Relaxed structures: amorphous SiO2/HfO2 with an oxide layer of 75% Gd and 25% Y

Each slab has the added oxide between SiO2 below and HfO2 above. Learned potentials melted, quenched and relaxed it. DFT then relaxed only its middle, for up to 12 steps.

A slab (Gd6Hf24O108Si24Y2), relaxed in r2SCAN:
164
Lattice="10.5 0 0 0 10.5 0 0 0 29" pbc="T T F"
O 7.549 8.555 5.091
O 10.416 8.448 5.228
O 9.002 6.321 5.273
O 5.518 10.246 5.436
O 6.22 2.295 5.623
Si 8.935 7.883 5.633
O 3.552 1.296 5.733
O 8.865 1.651 5.816
O 2.268 9.375 5.845
O 2.024 6.709 5.885
O 0.997 1.225 5.961
O 0.493 4.634 6.031
Si 5.123 1.172 6.113
O 8.237 4.099 6.082
Si 1.264 8.144 6.132
Si 6.49 9.203 6.17
Si 7.66 2.62 6.335
Si 9.44 5.14 6.301
Si 2.34 0.419 6.367
Si 10.136 1.412 6.786
Si 1.809 5.321 6.752
O 5.609 8.139 7.026
O 3.163 4.462 7.054
O 8.773 8.165 7.241
O 7.305 10.165 7.219
O 9.89 0.076 7.665
O 0.75 8.021 7.681
O 5.156 1.197 7.751
O 10.246 2.674 7.815
O 9.471 5.821 7.779
O 7.465 2.416 7.939
Si 8.641 9.618 7.943
O 2.434 0.303 7.977
O 1.423 5.681 8.305
Si 4.047 4.688 8.446
O 5.323 3.706 8.451
O 4.529 6.225 8.457
Si 0.167 6.698 8.477
Si 5.025 7.752 8.502
Si 6.013 2.256 8.648
O 3.753 8.69 8.918
Si 2.87 9.973 9.266
Si 0.142 2.593 9.466
O 8.392 9.333 9.547
O 6.091 8.076 9.637
O 3.151 4.327 9.756
O 1.677 2.015 9.934
O 0.356 4.128 9.976
O 10.344 7.148 9.961
O 1.523 9.63 10.123
O 3.727 0.478 10.214
O 6.268 1.897 10.198
O 9.498 1.842 10.266
Si 7.456 8.305 10.429
Si 1.799 4.516 10.643
O 7.952 6.761 10.732
Si 2.888 1.642 11.011
O 6.295 4.365 11.179
O 1.734 5.899 11.402
Si 5.754 2.828 11.477
O 4.144 2.558 11.567
Si 7.212 5.634 11.721
Si 1.206 9.835 11.686
Gd 8.376 0.911 11.806
O 7.255 9.125 11.84
O 1.801 3.481 12.008
Gd 10.44 6.717 12.039
O 2.164 0.675 12.209
O 10.279 10.303 12.252
O 6.192 6.545 12.54
O 1.592 8.498 12.5
O 8.47 5.112 12.612
O 6.615 2.242 12.694
O 3.502 5.032 13.296
Si 2.091 4.236 13.456
O 9.177 1.953 13.64
Hf 6.377 8.257 13.554
Gd 0.735 1.323 14.001
O 0.914 5.2 14.078
Gd 7.767 3.634 14.19
Y 3.012 8.681 14.195
O 4.742 7.178 14.381
O 5.18 9.672 14.363
O 2.214 2.974 14.491
Si 4.433 5.594 14.5
O 7.886 8.083 14.654
O 5.52 4.485 14.917
O 1.741 10.277 15.23
O 1.405 7.642 15.3
O 3.338 5.649 15.788
O 8.689 4.092 16.046
Hf 1.129 5.828 16.115
O 4.641 1.456 16.231
Gd 3.677 3.332 16.329
Hf 5.104 10.151 16.39
O 3.657 8.707 16.483
Gd 8.391 8.173 16.786
Hf 1.584 9.032 16.856
O 10.014 6.467 17.084
O 1.633 4.098 17.2
O 6.919 9.894 17.204
O 10.208 9.498 17.384
Y 4.151 6.71 17.643
O 6.407 6.991 17.699
Hf 8.524 3.816 17.926
O 1.841 7.071 17.859
O 4.306 4.608 18.069
O 6.746 3.058 18.166
O 10.078 2.721 18.328
O 2.034 10.183 18.468
O 4.669 10.203 18.477
O 3.304 2.38 18.965
Hf 1.287 3.301 19.023
O 8.761 7.952 19.046
O 8.723 5.415 19.121
Hf 10.469 6.761 19.127
O 8.544 0.445 19.231
Hf 6.706 10.348 19.207
Hf 10.371 10.305 19.321
Hf 5.239 3.427 19.358
Hf 7.198 6.765 19.491
Hf 3.358 0.506 19.667
O 0.901 5.063 19.864
O 1.076 1.405 19.983
O 5.71 1.462 19.998
O 6.072 5.121 20.007
O 0.621 8.524 19.966
O 6.288 8.559 19.993
O 4.639 3.312 21.576
O 9.891 3.315 21.566
O 4.64 6.809 21.576
O 9.891 6.808 21.566
O 4.644 10.309 21.574
O 9.894 10.307 21.566
O 1.919 3.304 21.768
O 7.165 3.308 21.771
O 1.919 6.804 21.77
O 7.167 6.807 21.772
O 1.921 10.304 21.765
O 7.168 10.307 21.767
Hf 0.809 1.553 22.05
Hf 6.056 1.556 22.06
Hf 0.805 5.054 22.053
Hf 6.053 5.058 22.061
Hf 0.808 8.553 22.051
Hf 6.057 8.557 22.059
Hf 3.389 3.303 23.16
Hf 8.643 3.307 23.154
Hf 3.39 6.803 23.16
Hf 8.644 6.805 23.155
Hf 3.391 10.303 23.157
Hf 8.645 10.305 23.152
O 4.686 1.557 23.531
O 9.938 1.559 23.52
O 4.684 5.058 23.534
O 9.937 5.059 23.527
O 4.686 8.556 23.531
O 9.939 8.555 23.522
O 2.244 1.552 23.581
O 7.499 1.556 23.581
O 2.243 5.051 23.583
O 7.497 5.057 23.584
O 2.244 8.555 23.582
O 7.498 8.558 23.582

A slab (Gd6Hf24O108Si24Y2), relaxed in r2SCAN:
164
Lattice="10.5 0 0 0 10.5 0 0 0 29" pbc="T T F"
O 5.884 4.93 5.117
O 6.747 2.186 5.203
O 7.482 9.965 5.269
O 4.007 6.961 5.401
O 6.456 7.503 5.415
O 4.28 2.982 5.566
O 2.08 8.963 5.609
O 2.395 1.121 5.685
O 1.597 6.34 5.738
Si 5.82 3.424 5.772
O 1.711 3.65 5.769
Si 5.43 6.338 5.844
Si 7.099 0.85 6.069
Si 2.645 7.499 6.09
O 8.898 7.745 6.127
Si 7.484 8.54 6.081
Si 2.865 2.581 6.206
O 9.919 5.189 6.188
Si 1.023 4.974 6.38
Si 1.762 10.338 6.439
O 0.201 0.15 6.769
O 5.765 0.5 6.969
Si 9.241 6.435 7.018
O 8.332 1.097 7.089
O 6.34 3.605 7.313
O 5.428 6.012 7.459
O 7.07 8.876 7.629
O 7.943 5.783 7.709
O 2.886 7.628 7.695
O 3.097 2.569 7.805
Si 9.657 0.679 7.899
O 2.472 10.2 7.883
O 1.308 4.886 7.982
Si 6.574 5.019 8.096
O 10.321 6.966 8.139
Si 6.027 9.979 8.219
Si 3.154 8.936 8.617
O 10.076 2.051 8.694
O 4.735 9.194 8.747
Si 0.49 5.763 9.095
O 9.372 10.127 9.084
Si 3.011 2.969 9.349
O 3.746 4.429 9.343
O 6.782 0.024 9.54
O 9.89 4.62 9.542
O 6.382 4.909 9.699
Si 10.413 3.083 9.909
O 1.557 3.064 10.002
O 2.654 8.966 10.18
Si 8.175 9.962 10.167
O 3.944 2.025 10.326
Si 4.84 4.997 10.349
O 1.272 6.286 10.352
O 8.369 8.455 10.694
O 4.644 6.492 10.78
O 9.801 2.769 11.328
Gd 7.119 6.752 11.296
O 8.323 0.337 11.547
O 4.746 4.109 11.712
Si 4.534 2.465 11.798
Si 2.467 9.368 11.763
O 6.061 1.907 11.95
Gd 2.636 6.192 12.052
O 1.471 0.038 12.201
O 5.926 7.897 12.518
O 1.697 8.095 12.477
O 3.909 9.65 12.546
Si 7.245 1.02 12.608
Gd 10.003 8.939 12.558
O 7.731 5.115 12.666
O 3.47 2.328 12.985
Gd 9.988 3.788 13.209
Si 5.336 9.157 13.227
O 1.542 4.682 13.286
O 8.673 7.363 13.315
O 6.469 10.306 13.327
O 8.206 1.788 13.672
Si 8.034 6.029 13.98
O 3.963 6.146 13.999
Y 2.285 0.837 14.299
O 0.197 2.035 14.338
O 9.803 10.114 14.264
Gd 3.184 4.04 14.557
Si 9.399 1.107 14.698
O 5.055 8.762 14.808
O 9.051 5.169 14.917
O 4.524 1.114 15.008
O 6.742 6.241 15.026
Hf 4.871 6.823 15.566
O 2.364 2.45 15.922
O 2.702 9.833 16
O 8.834 1.237 16.173
Hf 4.705 10.25 16.218
O 3.659 5.408 16.447
Y 8.018 5.481 16.875
O 4.255 8.074 17.23
O 6.206 0.157 17.607
O 6.32 4.017 17.597
Gd 7.613 2.089 17.695
Hf 2.145 2.08 17.838
O 1.078 3.89 17.813
O 8.965 3.877 17.847
O 6.569 7.11 17.788
O 9.307 7.086 17.805
O 1.031 0.284 17.864
O 1.731 7.245 17.895
Hf 2.455 9.198 17.972
O 3.689 0.615 18.062
Hf 2.512 5.273 18.077
O 3.54 3.402 18.557
Hf 5.022 7.455 19.139
Hf 5.241 0.187 19.339
O 9.04 1.757 19.34
Hf 5.31 4.049 19.261
O 4.006 5.768 19.304
Hf 0.216 7.266 19.278
Hf 7.929 7.358 19.3
Hf 10.261 0.226 19.434
Hf 10.199 3.878 19.351
O 9.233 8.933 19.545
O 3.889 9.091 19.5
O 6.057 2.095 19.687
O 1.094 2.115 19.78
O 1.212 5.488 19.797
O 9.199 5.792 19.831
O 6.464 8.935 19.821
O 1.253 9.059 19.776
O 6.482 5.781 19.884
O 0.005 0.354 21.46
O 5.256 0.352 21.462
O 0.001 3.842 21.47
O 5.252 3.841 21.464
O 0.004 7.34 21.459
O 5.255 7.342 21.457
O 2.526 7.338 21.648
O 2.53 0.345 21.651
O 7.78 0.348 21.658
O 2.526 3.841 21.664
O 7.777 3.845 21.667
O 7.777 7.346 21.655
Hf 1.41 2.092 21.95
Hf 1.409 5.589 21.949
Hf 6.662 5.594 21.946
Hf 1.414 9.092 21.937
Hf 6.664 9.096 21.945
Hf 6.662 2.095 21.952
Hf 3.996 0.341 23.041
Hf 9.249 0.345 23.044
Hf 3.997 3.839 23.047
Hf 3.994 7.339 23.036
Hf 9.246 7.345 23.042
Hf 9.245 3.844 23.053
O 0.038 2.091 23.423
O 5.286 2.093 23.421
O 0.036 5.596 23.421
O 5.285 5.593 23.413
O 0.037 9.096 23.404
O 5.285 9.093 23.409
O 2.846 2.087 23.476
O 8.098 2.094 23.48
O 2.847 5.594 23.472
O 8.096 5.6 23.474
O 2.847 9.089 23.462
O 8.098 9.095 23.473

A slab (Gd6Hf24O108Si24Y2), relaxed in r2SCAN:
164
Lattice="10.5 0 0 0 10.5 0 0 0 29" pbc="T T F"
O 0.84 8.941 5.093
O 9.098 7.178 5.336
O 5.346 7.885 5.412
O 3.725 9.862 5.356
O 6.382 10.398 5.547
O 8.989 4.465 5.598
O 1.665 0.791 5.66
O 8.192 1.866 5.753
O 2.261 3.598 5.824
O 4.191 5.452 5.789
O 6.791 5.821 5.813
Si 2.143 9.735 5.798
Si 9.937 8.491 5.872
Si 5.168 9.394 5.98
O 8.937 9.77 5.962
Si 8.383 5.905 6.082
Si 5.375 6.476 6.211
Si 7.77 0.373 6.261
Si 1.586 2.216 6.422
Si 9.028 3.075 6.45
O 0.037 2.566 6.628
Si 2.922 4.879 6.616
O 1.899 6.135 6.855
O 2.336 8.826 7.159
O 10.449 7.977 7.327
Si 1.474 7.513 7.635
O 5.347 9.317 7.609
O 8.534 5.994 7.707
O 2.355 1.893 7.809
O 5.153 6.781 7.808
O 7.542 0.557 7.856
O 8.458 3.424 7.948
O 3.437 4.273 8.047
Si 5.214 8.133 8.723
Si 8.52 4.809 8.818
Si 2.932 2.97 8.862
O 1.689 7.037 9.179
Si 7.654 10.052 9.226
O 6.708 8.65 9.383
O 6.944 4.472 9.548
O 9.266 9.72 9.509
O 4.419 2.896 9.646
O 3.94 8.279 9.721
O 1.718 3.376 9.763
O 9.612 5.076 9.915
Si 5.664 3.785 10.328
Si 2.447 7.96 10.321
O 1.388 9.211 10.399
O 7.269 0.482 10.502
Si 10.353 9.688 10.741
Gd 1.018 5.059 10.817
O 5.141 5.059 11.305
O 0.073 0.695 11.385
O 6.043 2.605 11.4
O 2.444 7.019 11.616
Si 6.369 1.063 11.715
O 9.679 8.875 11.981
O 5.297 10.334 12.073
O 1.38 3.068 12.201
O 5.275 7.606 12.203
O 7.477 6.066 12.336
Si 5.909 6.057 12.366
Si 0.869 1.583 12.519
O 0.174 5.74 12.849
O 7.197 1.265 13.091
Si 5.459 9.024 13.05
O 1.958 0.618 13.305
Gd 9.084 7.112 13.264
Y 8.991 0.078 13.462
O 10.187 1.851 13.628
Gd 3.246 6.713 13.746
O 6.91 9.063 13.796
O 5.318 5.736 13.905
Gd 0.618 3.986 14.059
O 4.271 8.851 14.194
O 4.243 1.497 14.381
Si 2.724 1.113 14.686
O 2.355 5.091 14.781
O 9.229 8.756 14.842
Gd 6.17 1.904 15.026
O 1.974 2.446 15.235
O 8.084 0.692 15.45
O 7.824 5.968 15.474
O 9.525 4.004 15.591
Hf 7.639 9.261 15.835
O 2.723 10.414 15.888
Hf 5.823 5.991 15.981
O 3.959 6.868 16.015
O 5.717 10.453 16.242
O 5.21 3.938 16.257
Si 9.074 5.376 16.347
O 6.146 7.959 16.326
Hf 4.252 8.864 16.314
O 10.221 6.519 16.429
Y 2.904 3.979 16.515
O 0.017 0.593 16.616
Gd 9.194 2.186 16.864
O 6.904 2.102 17.34
Hf 1.474 0.04 17.608
O 2.436 8.541 17.681
O 2.158 1.984 17.834
O 8.756 4.8 17.828
O 1.908 5.563 17.897
O 7.822 9.549 17.924
O 6.349 5.565 17.98
Hf 0.688 7.205 18.04
Hf 6.163 0.335 18.205
Hf 5.89 3.585 18.275
O 0.067 9.101 18.392
O 4.691 9.504 18.386
O 3.974 4.001 18.699
O 4.968 1.75 19.033
O 9.141 2.366 19.055
O 9.558 6.952 19.24
Hf 7.876 5.689 19.433
Hf 3.046 2.141 19.545
Hf 2.949 5.505 19.59
O 4.268 6.982 19.615
Hf 3.313 8.662 19.591
Hf 8.856 8.895 19.551
O 2.303 0.175 19.774
O 7.277 0.477 20.024
O 6.904 3.928 20.014
O 1.734 7.252 19.994
O 7.227 7.451 20.052
Si 8.738 1.342 20.153
O 1.922 3.735 20.153
O 9.746 0.121 20.327
O 3.035 1.986 21.682
O 8.284 1.998 21.674
O 3.037 5.492 21.681
O 8.287 5.484 21.674
O 3.033 8.989 21.681
O 8.282 8.985 21.673
O 0.51 1.991 21.868
O 5.758 1.991 21.868
O 0.513 5.492 21.873
O 5.76 5.489 21.866
O 0.507 8.991 21.868
O 5.756 8.991 21.869
Hf 1.627 0.24 22.164
Hf 6.873 0.24 22.157
Hf 1.629 3.74 22.164
Hf 6.881 3.74 22.159
Hf 1.629 7.241 22.166
Hf 6.876 7.24 22.156
Hf 4.295 1.988 23.264
Hf 9.542 1.99 23.258
Hf 4.297 5.488 23.262
Hf 9.542 5.487 23.26
Hf 4.292 8.988 23.265
Hf 9.54 8.988 23.257
O 3.001 0.239 23.636
O 8.25 0.241 23.622
O 3.006 3.741 23.634
O 8.253 3.742 23.635
O 3.003 7.241 23.637
O 8.251 7.237 23.626
O 0.19 0.239 23.686
O 5.443 0.24 23.689
O 0.195 3.738 23.688
O 5.448 3.739 23.687
O 0.192 7.241 23.689
O 5.446 7.238 23.685

A slab (Gd6Hf24O108Si24Y2), relaxed in r2SCAN:
164
Lattice="10.5 0 0 0 10.5 0 0 0 29" pbc="T T F"
O 9.739 0.756 5.22
O 1.187 9.284 5.349
O 9.006 8.667 5.547
O 8.738 3.546 5.646
O 8.251 6.157 5.631
Si 10.173 9.781 5.806
O 3.973 8.956 5.948
O 2.245 6.961 6.006
O 6.047 0.08 6.064
Si 9.345 2.083 6.13
O 5.645 2.652 6.156
O 3.972 4.904 6.155
O 6.487 8.022 6.218
Si 2.411 8.58 6.221
Si 8.047 7.609 6.344
Si 8.325 4.835 6.568
Si 5.438 9.182 6.624
O 3.032 2.526 6.674
O 0.265 2.458 6.796
Si 4.377 3.445 6.787
Si 6.451 1.424 6.868
Si 2.793 5.747 6.934
O 8.058 1.578 6.99
Si 1.647 2.975 7.428
O 1.712 4.614 7.406
O 6.914 4.845 7.415
O 10.213 9.863 7.427
O 9.506 5.06 7.681
O 2.159 9.079 7.757
O 8.411 7.379 7.953
O 3.34 6.514 8.247
O 4.755 3.789 8.348
O 5.422 9.258 8.267
O 5.941 1.275 8.401
O 0.404 7.352 8.35
Si 0.667 8.96 8.37
Si 9.608 6.411 8.579
Si 6.05 4.673 8.796
O 1.731 2.239 8.858
Si 4.52 7.484 8.881
O 5.698 6.337 9.188
O 0.591 9.655 9.802
Si 6.017 0.603 9.895
O 7.032 4.252 10.018
O 9.521 6.079 10.14
O 3.674 8.131 10.074
O 7.217 10.057 10.234
Si 1.388 2.782 10.399
O 4.65 0 10.589
O 10.497 3.652 10.571
O 6.331 1.88 10.802
O 2.527 3.779 10.939
Si 0.385 0.003 11.165
O 1.264 1.375 11.215
Si 4.401 9.036 11.218
O 4.998 4.262 11.297
Y 7.374 6.704 11.257
O 9.344 0.413 11.437
Si 6.381 3.377 11.357
Si 9.972 4.985 11.382
O 5.644 8.129 11.653
Si 8.047 9.902 11.661
O 8.586 8.375 11.809
Si 3.582 4.207 12.136
O 8.573 5.05 12.129
O 0.888 9.487 12.307
O 0.66 5.514 12.352
O 3.481 9.048 12.579
O 6.943 3.229 12.829
O 3.548 5.613 12.943
O 7.332 10.259 13.055
O 3.551 3.076 13.242
Si 1.992 8.977 13.332
O 6.908 6.677 13.366
Y 4.846 7.191 13.658
O 1.786 7.45 13.772
Si 0.783 6.139 13.878
Gd 8.138 1.544 14.336
Gd 8.374 8.196 14.344
O 9.286 3.473 14.362
Gd 7.433 4.688 14.446
O 9.839 6.583 14.418
Gd 3.204 1.472 14.569
O 2.11 9.942 14.602
O 9.598 9.95 14.737
O 1.527 5.107 14.935
O 5.313 5.558 15.238
O 6.753 2.726 15.465
O 4.683 0.257 15.565
Hf 3.512 4.867 15.558
O 1.323 1.729 15.655
O 4.455 7.903 15.678
Gd 0.058 3.486 16.006
Hf 0.42 0 16.063
O 3.733 3.077 16.061
O 9.27 1.634 16.345
O 7.557 7.148 16.265
Hf 3.616 9.464 16.725
Gd 5.463 1.912 17.044
O 1.683 9.245 17.029
Hf 5.627 6.918 17.146
O 3.674 5.597 17.434
O 9.893 4.946 17.644
O 3.461 0.758 17.73
O 9.856 10.187 17.741
O 6.815 0.098 17.752
O 6.667 5.252 17.789
Hf 8.513 6.473 18.092
O 4.791 8.6 18.128
Hf 8.536 1.229 18.168
O 7.109 2.609 18.506
O 6.981 7.654 18.768
O 9.867 7.638 18.893
O 1.896 3.124 19.027
O 9.808 2.382 19.11
O 4.546 3.076 19.103
Hf 3.225 4.701 19.26
Hf 6.327 9.497 19.297
Hf 3.098 1.446 19.45
Hf 10.416 4.156 19.448
Hf 6.487 4.184 19.453
Hf 10.36 9.425 19.454
O 8.427 5.173 19.828
O 1.474 0.217 19.906
O 1.465 5.47 19.928
O 8.471 10.36 19.859
O 4.894 0.326 19.955
O 4.953 5.493 19.958
O 3.192 4.155 21.559
O 6.68 4.152 21.562
O 10.168 4.154 21.556
O 3.202 9.406 21.552
O 6.692 9.404 21.557
O 10.182 9.405 21.555
O 3.188 1.434 21.745
O 10.183 1.432 21.747
O 6.686 1.434 21.754
O 3.19 6.681 21.755
O 6.686 6.683 21.76
O 10.185 6.68 21.754
Hf 1.437 0.323 22.032
Hf 4.939 0.319 22.036
Hf 8.434 0.318 22.038
Hf 1.435 5.574 22.039
Hf 4.938 5.569 22.048
Hf 8.432 5.568 22.045
Hf 3.184 2.904 23.14
Hf 6.682 2.905 23.147
Hf 10.179 2.906 23.139
Hf 3.193 8.159 23.14
Hf 6.691 8.159 23.147
Hf 10.188 8.157 23.14
O 1.427 4.204 23.506
O 4.932 4.202 23.525
O 8.426 4.202 23.523
O 1.443 9.457 23.503
O 4.943 9.456 23.515
O 8.439 9.455 23.517
O 1.433 1.764 23.557
O 4.93 1.759 23.563
O 8.435 1.759 23.565
O 1.439 7.018 23.563
O 4.938 7.014 23.572
O 8.441 7.012 23.569

A slab (Gd6Hf24O108Si24Y2), relaxed in r2SCAN:
164
Lattice="10.5 0 0 0 10.5 0 0 0 29" pbc="T T F"
O 8.508 2.124 5.207
O 8 7.351 5.218
O 0.157 7.94 5.175
O 2.84 7.321 5.257
O 0.565 1.267 5.362
O 5.884 2.443 5.447
O 5.411 6.386 5.422
O 2.162 9.77 5.371
O 3.276 1.653 5.578
O 7.429 4.682 5.575
O 9.048 9.944 5.573
Si 9.534 1 5.84
Si 1.643 8.293 5.754
Si 9.2 8.319 5.824
Si 7.337 3.072 5.881
Si 6.974 6.236 5.894
Si 1.981 0.748 5.987
Si 3.934 6.487 6.117
O 3.195 5.057 6.342
Si 4.66 1.943 6.396
O 4.979 0.571 7.212
O 9.583 1.3 7.444
O 9.196 7.953 7.427
O 1.437 8.235 7.351
O 7.467 2.858 7.489
O 4.41 3.12 7.486
O 7.012 6.582 7.495
O 1.915 0.639 7.632
Si 3.121 4.091 7.629
O 4.149 7.168 7.558
O 1.792 3.168 7.761
O 7.395 0.229 8.059
Si 8.22 1.629 8.247
Si 5.835 0.018 8.465
Si 8.152 7.243 8.455
Si 1.863 1.843 8.724
O 5.527 8.985 8.798
Si 4.267 8.017 8.925
O 3.541 4.809 8.979
Si 1.551 8.159 8.95
O 8.867 5.911 9.087
O 2.959 8.928 9.24
O 1.777 6.609 9.413
O 0.541 1.607 9.636
O 7.806 8.176 9.706
O 5.606 0.954 9.79
O 3.008 2.043 9.822
O 8.513 2.019 9.765
O 0.367 8.596 9.979
Si 3.054 5.842 10.067
O 4.291 6.965 10.203
O 10.17 3.975 10.355
Si 9.932 2.363 10.478
Si 9.181 5.23 10.494
Si 6.087 0.845 11.329
O 7.84 4.737 11.305
Si 7.633 8.574 11.279
O 2.735 5.14 11.433
O 9.947 6.368 11.417
O 7.009 10.044 11.402
Si 0.009 7.984 11.463
O 6.97 2.139 11.826
Y 3.351 2.771 11.774
O 5.214 4.143 11.795
O 9.868 1.927 12.03
O 9.132 8.707 11.955
Si 6.717 3.754 12.081
O 6.821 7.461 12.076
O 4.791 0.829 12.33
O 1.155 7.907 12.573
O 1.756 0.662 12.751
O 1.52 3.2 12.912
Y 4.773 6.772 12.935
Si 0.68 1.801 13.132
Gd 1.301 5.572 13.157
Gd 8.116 6.15 13.519
O 4.397 8.935 13.539
O 7.222 3.901 13.619
O 9.858 4.832 13.878
Si 4.974 10.467 13.883
O 3.348 5.572 14.028
Gd 8.2 1.775 14.078
O 6.532 0.27 14.184
O 10.335 1.393 14.441
O 6.104 6.091 14.386
Gd 2.152 9.645 14.369
O 3.864 0.525 14.907
O 1.252 5.971 15.408
O 4.75 3.768 15.603
O 8.322 5.901 15.713
O 8.131 3.043 15.838
Hf 6.553 4.568 15.787
Hf 2.929 4.687 15.838
O 1.254 3.471 15.905
Hf 10.142 4.941 15.892
O 1.02 8.727 15.992
O 3.169 6.152 17.249
O 6.23 5.983 17.334
O 3.32 8.704 17.439
O 10.201 6.478 17.488
Hf 1.48 7.585 17.491
O 6.251 8.656 17.465
O 6.492 3.507 17.605
O 3.024 3.578 17.633
Gd 4.715 2.05 17.71
Hf 1.113 2.408 17.71
O 9.901 3.9 17.66
Gd 8.133 7.376 17.658
O 10.009 1.299 17.756
Hf 8.344 2.334 17.816
Hf 4.777 7.375 17.933
O 7.049 0.869 17.984
O 2.448 0.974 18
Hf 6.454 9.838 19.113
Hf 3.024 9.892 19.081
O 4.734 0.485 19.178
Hf 6.448 4.733 19.189
Hf 3.051 4.797 19.219
O 8.194 5.825 19.202
O 1.417 5.956 19.234
O 1.399 8.655 19.224
Hf 10.107 5.081 19.258
O 4.731 5.926 19.386
O 1.174 3.377 19.53
O 8.014 8.623 19.514
O 8.144 3.263 19.598
O 4.733 3.37 19.588
O 4.718 8.524 19.601
O 2.954 4.501 21.229
O 6.451 4.508 21.226
O 9.953 4.502 21.224
O 2.955 9.75 21.228
O 6.452 9.757 21.224
O 9.949 9.753 21.225
O 2.952 1.972 21.421
O 6.451 1.98 21.419
O 9.953 1.975 21.421
O 2.952 7.222 21.422
O 6.452 7.23 21.425
O 9.952 7.225 21.415
Hf 1.203 3.089 21.71
Hf 4.701 3.093 21.71
Hf 8.202 3.094 21.707
Hf 1.202 8.339 21.707
Hf 4.7 8.342 21.712
Hf 8.203 8.344 21.708
Hf 2.951 0.503 22.812
Hf 6.451 0.507 22.809
Hf 9.95 0.504 22.81
Hf 2.951 5.753 22.814
Hf 6.451 5.756 22.813
Hf 9.951 5.755 22.808
O 1.202 1.65 23.239
O 4.701 1.652 23.236
O 8.2 1.654 23.234
O 1.202 4.459 23.181
O 4.703 4.46 23.185
O 8.202 4.461 23.181
O 1.199 6.901 23.236
O 4.699 6.902 23.24
O 8.205 6.904 23.235
O 1.2 9.709 23.179
O 4.703 9.711 23.185
O 8.202 9.711 23.183

A slab (Gd6Hf24O108Si24Y2), relaxed in r2SCAN:
164
Lattice="10.5 0 0 0 10.5 0 0 0 30" pbc="T T F"
O 2.934 7.616 5.44
O 2.021 5.082 5.594
O 2.283 10.496 5.808
O 10.009 3.853 5.959
O 4.697 5.555 5.998
Si 3.159 6.142 6.124
O 1.854 2.555 6.214
O 7.084 4.106 6.215
Si 2.674 8.983 6.322
Si 1.091 3.98 6.392
O 6.705 0.15 6.573
Si 2.622 1.268 6.792
O 4.266 1.364 6.78
Si 8.585 3.684 6.805
O 9.384 10.019 6.769
Si 6.032 5.204 6.888
O 4.204 9.258 6.9
O 8.49 2.088 7.149
O 6.965 6.523 7.142
Si 5.177 0.056 7.179
O 1.292 8.655 7.154
Si 8.154 0.487 7.3
O 9.471 7.399 7.372
Si 10.236 8.835 7.565
O 2.877 6.383 7.711
O 1.141 4.42 7.958
O 8.774 4.814 7.986
Si 8.352 6.4 8.004
O 2.164 1.002 8.352
O 5.543 4.683 8.362
O 5.476 10.496 8.742
Si 2.068 5.465 8.775
O 8.065 0.122 8.878
O 10.206 9.215 9.145
O 3.366 4.975 9.642
O 8.131 6.547 9.591
Si 4.942 5.304 9.749
O 1.175 6.301 9.8
O 5.54 6.86 9.847
Si 2.415 1.502 9.86
Si 8.839 9.737 9.95
O 3.986 1.531 10.192
Si 5.134 0.351 10.315
O 1.747 2.917 10.318
Si 7.003 7.215 10.514
O 7.649 8.729 10.612
O 1.707 0.419 10.853
O 4.403 9.471 10.865
O 9.349 0.262 11.067
O 5.376 4.664 11.186
O 6.173 0.818 11.438
Si 1.533 6.494 11.385
O 2.787 7.528 11.584
Si 1.451 3.517 11.806
O 2.021 5.017 11.95
O 6.824 6.621 12.063
O 0.244 7.087 12.059
Si 3.681 8.758 12.103
Si 1.796 0.564 12.442
O 0.052 3.326 12.452
Si 6.037 5.18 12.605
Si 9.297 0.322 12.664
O 2.358 2.158 12.775
O 2.785 9.903 12.972
O 0.378 0.389 13.169
O 6.979 4.064 13.206
O 8.718 9.421 13.158
O 4.615 8.31 13.328
O 8.623 1.561 13.376
Gd 6.442 1.89 13.441
Gd 6.817 8.517 13.693
O 4.936 5.556 13.782
Gd 10.184 7.904 13.894
O 4.455 1.847 14.446
Si 3.005 2.431 14.445
O 2.86 4.046 14.497
Gd 10.258 2.603 14.562
O 8.108 7.135 14.68
O 6.416 10.362 14.733
Si 3.881 5.24 15.025
O 0.115 6.207 15.203
O 1.204 8.828 15.185
O 1.874 1.689 15.301
Y 3.391 8.715 15.275
O 3.1 6.577 15.481
Hf 8.717 5.638 15.887
O 6.875 2.308 15.996
O 9.818 1.138 16.089
O 9.231 3.709 16.074
O 4.508 4.663 16.416
Hf 6.123 0.488 16.591
Hf 0.753 7.315 16.814
O 4.686 9.59 16.85
Gd 0.997 0.037 16.896
O 7.141 5.269 17.077
Hf 6.053 3.588 17.314
O 2.366 8.604 17.329
O 10.033 8.826 17.29
O 9.605 6.293 17.483
O 4.869 1.822 17.585
Hf 9 2.14 17.631
O 7.683 0.176 17.776
Gd 3.557 5.605 18.545
O 1.499 6.582 18.533
O 7.504 3.077 18.571
O 2.347 3.642 18.64
O 2.54 0.439 18.683
O 10.108 0.671 18.709
O 10.107 3.517 18.68
Hf 3.721 9.18 18.723
O 4.774 7.427 18.919
Hf 8.77 9.293 18.854
Y 8.512 5.15 18.984
O 7.743 7.589 19.045
Hf 3.588 2.17 19.08
O 5.042 4.03 19.26
O 5.306 9.876 19.782
O 10.496 8.95 20.051
Hf 0.928 3.848 20.167
Hf 6.204 7.942 20.304
Hf 1.017 7.198 20.377
Hf 0.578 0.498 20.513
O 2.43 5.489 20.55
O 2.814 8.613 20.54
O 2.038 2.069 20.596
O 10.213 5.588 20.604
O 7.659 9.648 20.642
O 4.613 1.879 20.767
O 7.58 4.898 20.862
O 10.04 2.128 20.953
Hf 5.831 4.08 21.289
Hf 5.96 0.4 21.489
O 5.06 6.072 21.463
O 6.903 2.331 21.719
O 7.452 7.314 21.893
O 1.892 0.078 22.117
O 5.419 8.769 22.118
O 9.903 0.053 22.24
O 1.527 3.933 22.242
O 1.746 7.193 22.256
Hf 3.103 1.941 22.379
Hf 8.709 1.798 22.531
O 4.152 3.76 22.531
Hf 8.742 5.621 22.496
O 9.789 7.411 22.494
Hf 3.046 5.554 22.556
Hf 3.334 8.978 22.565
O 9.398 3.717 22.735
O 4.33 0.402 22.803
O 7.402 0.214 22.899
Hf 8.405 8.921 22.901
O 6.833 5.134 23.276
Hf 5.96 6.998 23.355
O 3.964 7.144 23.617
Hf 0.71 0.151 23.829
Hf 0.534 3.766 23.936
O 1.922 1.983 24.041
Hf 0.649 7.304 23.955
O 9.918 1.801 24.223
O 2.003 9.029 24.195
O 1.915 5.408 24.265
O 9.939 5.592 24.276
O 7.235 8.124 24.306
O 9.976 9.061 24.38
